Relaxed surfaces of Ca6Sn2O (Fm-3m)

Miller indices refer to the conventional cell with roughly a = 9.9 Å. A slab's termination, or an adsorbate's site, needn't be the most stable one. Unless it was free, the lattice is the bulk crystal's, which may come from another functional.

A (110) slab (18 Ca, 3 O and 6 Sn atoms), relaxed in r2SCAN+rVV10 with the first 9 atoms held:
27
Lattice="6.9224 0 0 0 9.7898 0 0 0 23.7123" pbc="T T F"
Ca 1.691 0 11.05
Ca 5.231 0 11.05
Ca 1.77 4.895 10.971
Ca 5.153 4.895 10.971
O 0 0 12.741
Ca 0 2.392 12.741
Sn 3.461 2.447 12.741
Sn 3.461 7.342 12.741
Ca 0 7.398 12.741
Ca 1.689 0 7.434
Ca 5.233 0 7.434
Ca 1.762 4.895 7.563
Ca 5.16 4.895 7.563
Sn 0 2.461 9.15
Sn 0 7.329 9.15
O 3.461 4.895 9.225
Ca 3.461 2.501 9.369
Ca 3.461 7.289 9.369
Ca 1.645 0 14.503
Ca 5.277 0 14.503
Ca 1.752 4.895 14.658
Ca 5.171 4.895 14.658
Sn 0 2.386 16.018
Sn 0 7.404 16.018
O 3.461 4.895 16.083
Ca 3.461 2.825 16.702
Ca 3.461 6.965 16.702

A (331) slab (30 Ca, 5 O and 10 Sn atoms), relaxed in r2SCAN+rVV10 with the first 14 atoms held:
45
Lattice="6.9224 0 0 3.4612 15.087 0 0 0 26.2496" pbc="T T F"
Sn 3.461 3.97 12.04
Ca 5.231 11.505 12.002
Ca 8.614 11.505 12.002
Ca 6.922 3.916 12.053
O 6.922 1.588 12.602
Ca 1.77 6.758 13.201
Ca 5.153 6.758 13.201
Ca 3.461 14.347 13.15
Sn 6.922 14.293 13.163
Ca 1.691 1.976 14.248
Ca 5.231 1.976 14.248
Ca 3.461 9.475 14.299
Sn 6.922 9.529 14.286
O 3.461 7.146 14.848
Ca 3.461 7.352 7.064
Ca 6.939 0.418 7.722
Sn 6.924 8.144 7.677
O 3.462 5.554 8.245
Ca 3.463 3.336 8.286
Ca 5.209 10.537 8.785
Ca 8.642 10.536 8.786
Sn 6.922 3.206 8.885
Ca 1.735 5.955 9.59
Ca 5.19 5.956 9.59
Ca 6.924 13.493 9.766
Sn 3.462 13.307 9.884
O 6.925 11.159 10.335
Ca 1.681 1.284 10.899
Ca 5.247 1.277 10.898
Sn 3.464 8.751 10.977
Ca 6.925 8.776 10.973
Ca 3.455 4.811 15.208
Ca 5.313 12.271 15.269
Sn 6.925 4.831 15.443
Ca 8.692 12.389 15.637
Sn 6.904 0.218 16.544
Ca 1.806 7.503 16.546
Ca 5.139 7.5 16.535
Ca 6.925 14.97 16.653
O 6.58 12.721 17.097
Sn 3.494 10.198 17.52
Ca 1.67 3.009 17.654
Ca 5.227 3.056 17.66
Ca 6.944 10.575 17.717
Ca 4.559 13.021 18.355
